Relaxed structures: P4mm BaTiO3(110) on Cc BiScO3(010)

4 cells of BaTiO3(110) on 1 of BiScO3(010), with [1-1-2] along [100]; the film is strained by +3.9% and −0.4% in the plane and +0.4% along its normal. The learned potential PET-MAD placed the film on the substrate, for up to three pairs of terminations. DFT then relaxed up to 6 Å on each side of the interface, with the rest of the substrate held and the rest of the film rigid, and the same atoms of each slab alone.

The interface (28 Ba, 28 Bi, 168 O, 28 Sc and 28 Ti atoms), relaxed in r2SCAN+rVV10:
280
Lattice="9.8554 0 0 3.1643 9.5394 0 0 0 53.76" pbc="T T F"
O 7.744 7.409 7.019
O 2.59 7.514 7.069
O 6.696 0.191 7.353
O 5.26 9.184 7.382
O 3.398 2.335 7.815
Bi 4.428 7.354 7.906
Bi 7.872 9.281 7.866
O 6.529 4.521 8.067
Sc 11.245 8.618 8.206
Sc 7.896 6.057 8.393
Sc 1.803 1.287 8.465
Sc 4.739 3.571 8.533
Bi 7.828 2.641 8.609
O 9.546 0.689 8.708
Bi 11.278 4.926 8.731
O 10.018 6.947 8.805
O 9.033 4.473 9.209
O 3.651 4.884 9.545
O 5.853 2.31 9.61
O 1.302 2.957 9.726
O 3.156 7.679 9.799
O 7.553 7.339 9.959
O 2.153 0.262 10.177
O 10.587 9.199 10.225
Bi 9.796 0.09 10.768
O 8.321 2.323 10.773
O 11.109 5.437 10.851
Bi 9.661 7.333 10.917
Sc 9.81 3.663 11.181
Sc 3.261 6.061 11.217
Sc 6.537 1.275 11.272
Sc 6.406 8.463 11.304
Bi 3.117 2.504 11.548
Bi 6.526 4.78 11.645
O 4.633 0.48 11.659
O 5.16 6.797 11.696
O 1.119 2.531 12.485
O 6.078 2.873 12.529
O 3.684 4.45 12.474
O 8.568 4.82 12.452
O 6.986 0.05 12.939
O 2.702 7.301 12.905
O 7.661 7.643 12.862
O 5.266 9.22 12.917
O 3.53 2.054 13.743
O 6.171 5.288 13.746
Bi 4.948 0.025 13.792
Bi 4.718 7.301 13.809
Sc 4.845 3.665 14.114
Sc 8.108 6.053 14.134
Sc 1.598 1.283 14.152
Sc 11.355 8.434 14.172
O 9.517 0.518 14.54
Bi 8.063 2.531 14.477
Bi 1.602 4.795 14.494
O 10.04 6.824 14.543
O 3.641 4.82 15.347
O 6.047 2.531 15.38
O 1.151 2.873 15.425
O 8.611 4.45 15.369
O 2.059 0.05 15.834
O 7.629 7.301 15.801
O 2.733 7.643 15.757
O 10.193 9.22 15.812
O 8.457 2.054 16.639
O 11.099 5.288 16.642
Bi 0.02 0.025 16.688
Bi 9.646 7.301 16.705
Sc 6.526 1.283 17.047
Sc 9.773 3.665 17.01
Sc 3.18 6.053 17.03
Sc 6.427 8.434 17.068
O 4.589 0.518 17.436
Bi 3.136 2.531 17.373
Bi 6.53 4.795 17.389
O 5.112 6.824 17.438
O 8.568 4.82 18.243
O 1.119 2.531 18.276
O 6.078 2.873 18.32
O 3.684 4.45 18.265
O 6.986 0.05 18.73
O 2.702 7.301 18.697
O 7.661 7.643 18.653
O 5.266 9.22 18.708
O 3.53 2.054 19.534
O 6.171 5.288 19.537
Bi 4.948 0.025 19.584
Bi 4.718 7.301 19.6
Sc 1.598 1.283 19.943
Sc 4.845 3.665 19.905
Sc 8.108 6.053 19.926
Sc 11.355 8.434 19.963
O 9.517 0.518 20.331
Bi 8.063 2.531 20.268
Bi 1.602 4.795 20.285
O 10.04 6.824 20.334
O 3.641 4.82 21.138
O 6.047 2.531 21.172
O 1.151 2.873 21.216
O 8.611 4.45 21.16
O 2.781 7.623 21.51
O 2.08 0.003 21.579
O 7.617 7.239 21.631
O 10.254 9.211 21.624
O 11.085 5.317 22.409
O 8.431 2.112 22.457
Bi 9.659 7.267 22.464
Bi 3.197 9.52 22.491
Sc 6.526 1.278 22.822
Sc 9.765 3.677 22.788
Sc 3.155 6.074 22.836
Sc 6.405 8.423 22.832
Bi 3.162 2.562 23.21
Bi 6.512 4.757 23.151
O 5.128 6.729 23.218
O 4.745 0.218 23.284
O 8.55 5.006 23.836
O 1.188 2.656 24.102
O 5.948 2.845 24.098
O 3.594 4.462 24.136
O 5.067 9.232 24.282
O 2.663 7.406 24.35
O 7.148 0.356 24.6
O 7.123 7.611 24.819
O 3.57 1.982 25.273
Bi 4.907 7.318 25.327
O 6.22 5.157 25.405
Bi 8.216 9.429 25.438
Sc 11.412 8.433 25.643
Sc 1.635 1.186 25.68
Sc 4.801 3.665 25.704
Sc 8.219 5.948 25.662
O 9.616 7.471 25.815
O 9.534 0.604 25.954
Bi 7.953 2.086 26.034
Bi 1.582 4.556 26.118
O 9.275 4.238 26.325
O 1.384 2.67 27.008
O 3.702 4.866 27.208
O 5.598 9.397 27.21
O 5.609 2.565 27.274
O 12.227 7.491 27.29
O 7.255 0.43 27.369
O 8.116 5.856 27.702
Ti 9.191 4.42 28.301
O 11.021 5.134 28.322
O 8.182 2.836 28.396
Ti 3.045 6.396 28.528
Ti 6.17 1.405 28.644
O 4.753 0.199 28.709
Ba 9.677 0.4 28.684
Ba 6.044 4.912 28.706
O 4.75 7.258 28.701
Ba 9.704 7.615 28.662
Ba 3.07 2.616 28.795
Ti 6.156 8.654 28.794
O 2.281 0.156 30.038
O 12.124 7.296 29.979
O 7.15 7.39 30.038
O 7.3 0.28 30.119
O 5.618 2.57 30.052
O 8.787 5.063 30.087
O 10.599 2.492 30.2
O 3.807 4.867 30.158
Ba 7.986 2.717 31.409
Ba 11.161 5.058 31.403
Ti 7.806 6.262 31.416
Ba 4.726 0.25 31.545
O 9.728 0.203 31.527
Ti 4.538 3.86 31.541
O 6.352 5.052 31.466
Ba 4.571 7.384 31.52
O 9.671 7.468 31.463
Ti 11.099 8.707 31.521
Ti 1.304 1.51 31.573
O 3.159 2.565 31.565
O 7.181 7.358 32.836
O 2.34 0.173 32.934
O 7.262 0.209 32.885
O 5.606 2.586 32.932
O 10.504 2.581 32.924
O 3.91 4.949 32.899
O 8.838 4.966 32.926
O 12.09 7.346 32.927
O 4.83 0.251 34.314
Ba 9.615 0.264 34.315
Ti 6.213 1.496 34.315
Ba 3.014 2.648 34.315
O 8.085 2.636 34.314
Ti 9.468 3.881 34.315
Ba 6.269 5.033 34.315
O 11.34 5.021 34.314
Ti 2.868 6.266 34.315
O 4.739 7.406 34.314
Ba 9.524 7.418 34.315
Ti 6.123 8.65 34.315
O 2.338 0.192 35.695
O 5.593 2.577 35.695
O 8.848 4.962 35.695
O 12.103 7.347 35.695
O 7.265 0.193 35.758
O 10.52 2.578 35.758
O 3.919 4.963 35.758
O 7.174 7.348 35.758
Ba 4.687 0.264 37.138
O 9.758 0.251 37.138
Ti 1.286 1.496 37.139
O 3.157 2.636 37.138
Ba 7.942 2.648 37.138
Ti 4.541 3.881 37.139
O 6.412 5.021 37.138
Ba 11.197 5.033 37.138
Ti 7.796 6.266 37.139
Ba 4.596 7.418 37.138
O 9.667 7.406 37.138
Ti 11.051 8.65 37.139
O 7.266 0.192 38.519
O 10.52 2.577 38.519
O 3.92 4.962 38.519
O 7.175 7.347 38.519
O 2.337 0.193 38.582
O 5.592 2.578 38.582
O 8.847 4.963 38.582
O 12.102 7.348 38.582
O 4.83 0.251 39.961
Ba 9.615 0.264 39.962
Ti 6.213 1.496 39.962
Ba 3.014 2.648 39.962
O 8.085 2.636 39.961
Ti 9.468 3.881 39.962
Ba 6.269 5.033 39.962
O 11.34 5.021 39.961
Ti 2.868 6.266 39.962
O 4.739 7.406 39.961
Ba 9.524 7.418 39.962
Ti 6.123 8.65 39.962
O 2.338 0.192 41.343
O 5.593 2.577 41.343
O 8.848 4.962 41.343
O 12.103 7.347 41.343
O 7.265 0.193 41.405
O 10.52 2.578 41.405
O 3.919 4.963 41.405
O 7.174 7.348 41.405
Ba 4.715 0.262 42.756
O 9.73 0.26 42.804
Ti 1.293 1.5 42.809
O 3.13 2.644 42.804
Ba 7.97 2.647 42.756
Ti 4.548 3.885 42.809
O 6.385 5.029 42.804
Ba 11.225 5.032 42.756
Ti 7.803 6.27 42.809
Ba 4.624 7.417 42.756
O 9.64 7.414 42.804
Ti 11.058 8.655 42.809
O 2.331 0.198 44.094
O 5.585 2.583 44.094
O 8.841 4.968 44.094
O 12.095 7.353 44.094
O 7.294 0.113 44.257
O 10.549 2.498 44.257
O 3.949 4.883 44.257
O 7.203 7.268 44.257
Ti 6.232 1.697 45.529
Ti 9.487 4.081 45.529
Ti 2.887 6.466 45.529
Ti 6.142 8.851 45.529
O 4.804 0.142 45.595
O 8.059 2.527 45.595
O 11.314 4.912 45.595
O 4.713 7.297 45.595
Ba 9.63 0.277 45.686
Ba 3.029 2.662 45.686
Ba 6.284 5.047 45.686
Ba 9.539 7.432 45.686
O 2.233 0.295 46.738
O 5.488 2.68 46.738
O 8.743 5.065 46.738
O 11.998 7.45 46.738

The strained slab of P4mm BaTiO3(110) alone (28 Ba, 84 O and 28 Ti atoms), relaxed in r2SCAN+rVV10:
140
Lattice="9.8554 0 0 3.1643 9.5394 0 0 0 33.6" pbc="T T F"
O 2.239 0.249 7.206
O 5.477 2.664 7.216
O 8.728 5.056 7.216
O 11.996 7.423 7.212
Ba 6.299 5.045 8.247
Ba 9.67 0.253 8.263
Ba 3.056 2.638 8.262
Ba 9.568 7.427 8.252
O 4.782 0.127 8.375
Ti 6.249 1.695 8.426
O 8.032 2.511 8.366
Ti 9.494 4.08 8.422
O 11.28 4.889 8.368
Ti 2.898 6.453 8.43
O 4.681 7.271 8.382
Ti 6.166 8.837 8.433
O 7.28 0.092 9.673
O 10.53 2.472 9.678
O 3.926 4.855 9.67
O 7.186 7.247 9.666
O 2.306 0.173 9.855
O 5.563 2.554 9.862
O 8.814 4.939 9.861
O 12.065 7.322 9.86
O 9.648 0.176 11.132
Ti 1.429 1.601 11.132
O 3.046 2.562 11.132
Ti 4.684 3.987 11.128
O 6.298 4.952 11.128
Ti 7.939 6.371 11.127
O 9.553 7.334 11.13
Ti 11.194 8.756 11.129
Ba 4.736 0.278 11.196
Ba 7.991 2.66 11.193
Ba 11.242 5.043 11.194
Ba 4.641 7.431 11.197
O 7.234 0.197 12.507
O 10.49 2.583 12.509
O 3.889 4.968 12.506
O 7.143 7.352 12.504
O 2.314 0.189 12.624
O 5.569 2.575 12.625
O 8.823 4.96 12.624
O 12.078 7.344 12.625
O 4.828 0.256 13.986
Ba 9.613 0.268 13.987
Ti 6.211 1.5 13.987
O 8.082 2.641 13.986
Ba 3.012 2.653 13.987
Ti 9.466 3.885 13.987
Ba 6.267 5.038 13.987
O 11.337 5.026 13.986
Ti 2.866 6.27 13.987
O 4.737 7.41 13.986
Ba 9.522 7.423 13.987
Ti 6.121 8.655 13.987
O 2.336 0.197 15.367
O 7.262 0.198 15.43
O 5.59 2.582 15.367
O 10.517 2.582 15.43
O 3.917 4.967 15.43
O 8.845 4.967 15.367
O 7.172 7.352 15.43
O 12.1 7.351 15.367
Ba 4.685 0.268 16.81
O 9.755 0.256 16.81
Ti 1.284 1.5 16.811
O 3.155 2.641 16.81
Ba 7.94 2.653 16.81
Ti 4.538 3.885 16.811
O 6.41 5.026 16.81
Ba 11.195 5.038 16.81
Ti 7.793 6.27 16.811
Ba 4.594 7.423 16.81
O 9.665 7.41 16.81
Ti 11.048 8.655 16.811
O 7.263 0.197 18.191
O 10.518 2.582 18.191
O 3.918 4.967 18.191
O 7.173 7.351 18.191
O 2.335 0.198 18.253
O 5.59 2.582 18.253
O 8.845 4.967 18.253
O 12.1 7.352 18.253
O 4.828 0.256 19.633
Ba 9.613 0.268 19.634
Ti 6.211 1.5 19.634
O 8.082 2.641 19.633
Ba 3.012 2.653 19.634
Ti 9.466 3.885 19.634
Ba 6.267 5.038 19.634
O 11.337 5.026 19.633
Ti 2.866 6.27 19.634
O 4.737 7.41 19.633
Ba 9.522 7.423 19.634
Ti 6.121 8.655 19.634
O 2.336 0.197 21.015
O 5.59 2.582 21.015
O 8.845 4.967 21.015
O 12.1 7.351 21.015
O 7.262 0.198 21.077
O 10.517 2.582 21.077
O 3.917 4.967 21.077
O 7.172 7.352 21.077
Ba 4.713 0.267 22.428
Ba 7.967 2.652 22.428
Ba 11.222 5.037 22.428
Ba 4.622 7.421 22.428
O 9.728 0.264 22.476
Ti 1.291 1.504 22.48
O 3.127 2.649 22.476
Ti 4.546 3.889 22.48
O 6.383 5.034 22.476
Ti 7.801 6.274 22.48
O 9.637 7.419 22.476
Ti 11.056 8.659 22.48
O 2.328 0.203 23.766
O 5.583 2.588 23.766
O 8.838 4.973 23.766
O 12.093 7.357 23.766
O 7.292 0.118 23.929
O 10.547 2.503 23.929
O 3.946 4.888 23.929
O 7.201 7.272 23.929
Ti 6.23 1.701 25.201
Ti 9.485 4.086 25.201
Ti 2.884 6.471 25.201
Ti 6.139 8.856 25.201
O 4.802 0.147 25.267
O 8.056 2.532 25.267
O 11.311 4.917 25.267
O 4.711 7.301 25.267
Ba 9.628 0.282 25.358
Ba 3.027 2.667 25.358
Ba 6.282 5.051 25.358
Ba 9.537 7.436 25.358
O 2.231 0.3 26.41
O 5.486 2.685 26.41
O 8.741 5.07 26.41
O 11.996 7.454 26.41
